Relaxed crystal structures

MoRe7Al8Si8H (Pm), no spin, relaxed in r2SCAN:
{"group": "Pm", "cell": {"a": 6.4, "b": 6.366, "c": 8.055, "beta": 90}, "sites": [["Mo", "1a", 0, 0, 0], ["Re", "1a", 0.4988, 0, 0.0003], ["Re", "1b", 0.4991, 0.5, 0.0012], ["Re", "1b", 0.9992, 0.5, 0.0014], ["Re", "2c", 0.2499, 0.2501, 0.5012], ["Re", "2c", 0.7487, 0.2497, 0.5033], ["Al", "1a", 0.4988, 0, 0.3267], ["Al", "1a", 0.9996, 0, 0.327], ["Al", "1b", 0.522, 0.5, 0.3213], ["Al", "1b", 0.9767, 0.5, 0.3222], ["Al", "2c", 0.2489, 0.2504, 0.828], ["Al", "2c", 0.7496, 0.249, 0.8285], ["Si", "1a", 0.5, 0, 0.6551], ["Si", "1a", 0.9985, 0, 0.656], ["Si", "1b", 0.5032, 0.5, 0.6573], ["Si", "1b", 0.9953, 0.5, 0.6572], ["Si", "2c", 0.2479, 0.2481, 0.1506], ["Si", "2c", 0.7506, 0.2425, 0.1478], ["H", "1b", 0.2495, 0.5, 0.3948]]}

Re2AlSi3 (Amm2), relaxed in r2SCAN:
{"group": "Amm2", "cell": {"a": 4.5, "b": 4.502, "c": 7.83}, "sites": [["Re", "2a", 0, 0, 0], ["Al", "2a", 0, 0, 0.3305], ["Si", "2a", 0, 0, 0.6616], ["Re", "2b", 0.5, 0, 0.5031], ["Si", "2b", 0.5, 0, 0.8337], ["Si", "2b", 0.5, 0, 0.1667]]}

Re5Al4Si6 (I4), relaxed in r2SCAN:
{"group": "I4", "cell": {"a": 7.114, "c": 7.909}, "sites": [["Re", "2a", 0, 0, 0], ["Re", "8c", 0.2055, 0.4009, -0.0097], ["Si", "2a", 0, 0, 0.3223], ["Al", "8c", 0.2012, 0.4031, 0.3205], ["Si", "2a", 0, 0, 0.652], ["Si", "8c", 0.1987, 0.3993, 0.6495]]}

ReAlSi (I41/amd), relaxed in r2SCAN:
{"group": "I4_1/amd", "origin": 1, "cell": {"a": 4.505, "c": 15.905}, "sites": [["Re", "8e", 0, 0, 0.2508], ["Al", "8e", 0, 0, 0.0825], ["Si", "8e", 0, 0, 0.4191]]}
